Relaxed crystal structures

Nb3AlB8 (P6/mmm), relaxed in r2SCAN:
{"group": "P6/mmm", "cell": {"a": 3.05, "c": 13.531}, "sites": [["Nb", "1a", 0, 0, 0], ["Nb", "2e", 0, 0, 0.2464], ["Al", "1b", 0, 0, 0.5], ["B", "4h", "1/3", "2/3", 0.1247], ["B", "4h", "1/3", "2/3", 0.3806]]}

LiTa3B8 (P6/mmm), relaxed in r2SCAN:
{"group": "P6/mmm", "cell": {"a": 3.06, "c": 13.603}, "sites": [["Li", "1a", 0, 0, 0], ["Ta", "1b", 0, 0, 0.5], ["Ta", "2e", 0, 0, 0.2579], ["B", "4h", "1/3", "2/3", 0.134], ["B", "4h", "1/3", "2/3", 0.3778]]}

Hf3AlB8 (P6/mmm), relaxed in r2SCAN:
{"group": "P6/mmm", "cell": {"a": 3.092, "c": 13.857}, "sites": [["Hf", "1a", 0, 0, 0], ["Hf", "2e", 0, 0, 0.2516], ["Al", "1b", 0, 0, 0.5], ["B", "4h", "1/3", "2/3", 0.1263], ["B", "4h", "1/3", "2/3", 0.3835]]}

TiTa3B8 (P6/mmm), relaxed in r2SCAN:
{"group": "P6/mmm", "cell": {"a": 3.078, "c": 13.107}, "sites": [["Ti", "1a", 0, 0, 0], ["Ta", "1b", 0, 0, 0.5], ["Ta", "2e", 0, 0, 0.2486], ["B", "4h", "1/3", "2/3", 0.1203], ["B", "4h", "1/3", "2/3", 0.3736]]}

Sc3ZrB8 (P6/mmm), relaxed in r2SCAN:
{"group": "P6/mmm", "cell": {"a": 3.145, "c": 14.168}, "sites": [["Sc", "1a", 0, 0, 0], ["Sc", "2e", 0, 0, 0.2491], ["Zr", "1b", 0, 0, 0.5], ["B", "4h", "1/3", "2/3", 0.1245], ["B", "4h", "1/3", "2/3", 0.3734]]}

HfTi3B8 (P6/mmm), relaxed in r2SCAN:
{"group": "P6/mmm", "cell": {"a": 3.055, "c": 13.152}, "sites": [["Hf", "1a", 0, 0, 0], ["Ti", "1b", 0, 0, 0.5], ["Ti", "2e", 0, 0, 0.2562], ["B", "4h", "1/3", "2/3", 0.1346], ["B", "4h", "1/3", "2/3", 0.3781]]}

TiV3B8 (P6/mmm), relaxed in r2SCAN:
{"group": "P6/mmm", "cell": {"a": 2.996, "c": 12.247}, "sites": [["Ti", "1a", 0, 0, 0], ["V", "1b", 0, 0, 0.5], ["V", "2e", 0, 0, 0.2557], ["B", "4h", "1/3", "2/3", 0.1307], ["B", "4h", "1/3", "2/3", 0.3773]]}

TiNb3B8 (P6/mmm), relaxed in r2SCAN:
{"group": "P6/mmm", "cell": {"a": 3.084, "c": 13.186}, "sites": [["Ti", "1a", 0, 0, 0], ["Nb", "1b", 0, 0, 0.5], ["Nb", "2e", 0, 0, 0.2482], ["B", "4h", "1/3", "2/3", 0.1192], ["B", "4h", "1/3", "2/3", 0.3734]]}
